Relaxed structures from a DFT study of the gas-phase protolysis Al(CH3)3 + CH3OH → Al(CH3O)(CH3)2 + CH4

They can include metastable forms and fragments. Learned potentials proposed many of the starting structures.

The reactants' complex (1 Al, 4 C, 13 H and 1 O atoms, singlet), relaxed in ωB97X-D3(BJ):
19
pbc="F F F"
Al 0.425 -0.32 0.387
C 1.032 1.544 0.646
H 1.251 2.071 -0.3
H 0.306 2.162 1.207
H 1.968 1.566 1.232
C 1.306 -1.354 -1.039
H 0.768 -2.288 -1.279
H 2.328 -1.647 -0.736
H 1.42 -0.788 -1.982
C -0.242 -1.263 1.989
H 0.593 -1.53 2.662
H -0.934 -0.652 2.598
H -0.761 -2.207 1.747
C -1.496 0.964 -1.519
H -2.48 0.874 -2.003
H -1.339 1.985 -1.141
H -0.707 0.718 -2.24
O -1.385 0.002 -0.455
H -2.053 0.162 0.224
